Crystal record: NaHg2GaSe3S (Cm)

NaHg2GaSe3S was modelled from AgHg2GaSe4 (I-42m; itself a constructed crystal) by replacing 25% of the Se by S in an ordered pattern, then replacing Ag by Na.

We optimised the atoms and lattice with plane-wave r2SCAN in VASP, keeping the symmetry. We then ran G0W0@HSE06 (VASP) on the result. For comparison we relaxed it with PBEsol (VASP).

Computing times, on virtual CPUs of a shared Intel Xeon server
Method | k-points | One run
r2SCAN (VASP) | 6×6×6 | not given
r2SCAN (GPAW) | 6×6×6 | 6.5 min on 6 CPUs
PBEsol (VASP) | 6×6×6 | not given
HSE06 (VASP) | 4×4×4 | not given
G0W0@HSE06 (VASP) | 2×2×2 | not given
evGW0@r2SCAN (VASP) | 2×2×2 | not given
One run is the wall time to compute the 8-atom cell from scratch, at fixed geometry with those k-points, plus any analysis of its bands, orbitals and charges, which differs between methods.

The G0W0@HSE06 gap is rough, as its basis and k-mesh aren't fully converged. Spin-orbit coupling is left out of the properties listed below, though the crystal holds Hg. The formation energy's elemental references include the S8 molecule.

Monoclinic, Cm (No. 8), with a = 8.991 Å, b = 8.854 Å, c = 7.003 Å, β = 128.8°
Ga 2a (0.494, 0, 0.001)
S 2a (0.406, 0, 0.244)
Se 4b (0.374, 0.228, 0.760), 2a (0.834, 0, 0.222)
Na 2a (0.031, 0, 0.027)
Hg 4b (0.493, 0.248, 0.493)

Na has 1 S at 2.70 and 3 Se at 2.83 Å; Ga has 1 S at 2.28 and 3 Se at 2.41 to 2.42 Å; Hg has 1 S at 2.60 and 3 Se at 2.68 to 2.70 Å.

At 0 K, the machine-learned potential PET-OMat-S finds no imaginary vibration in a supercell of 64 atoms.

Property | r2SCAN | G0W0@HSE06 | PBEsol
Band gap (eV) | 0.73 | 1.45 | 0.36
Formation energy (eV/atom) | −0.626 | n/a | −0.512
Volume per atom (Å³) | 27.16 | n/a | 26.73
Harmonic-mean electron mass (m_e) | 0.099 | n/a | 0.062
Harmonic-mean hole mass (m_e) | 0.29 | n/a | 0.18

In r2SCAN the gap is direct; the valence edge is mainly Se p. In GPAW, r2SCAN gives a band gap of 0.82 eV. The self-consistent evGW0@r2SCAN in the program VASP gives a band gap of 1.24 eV.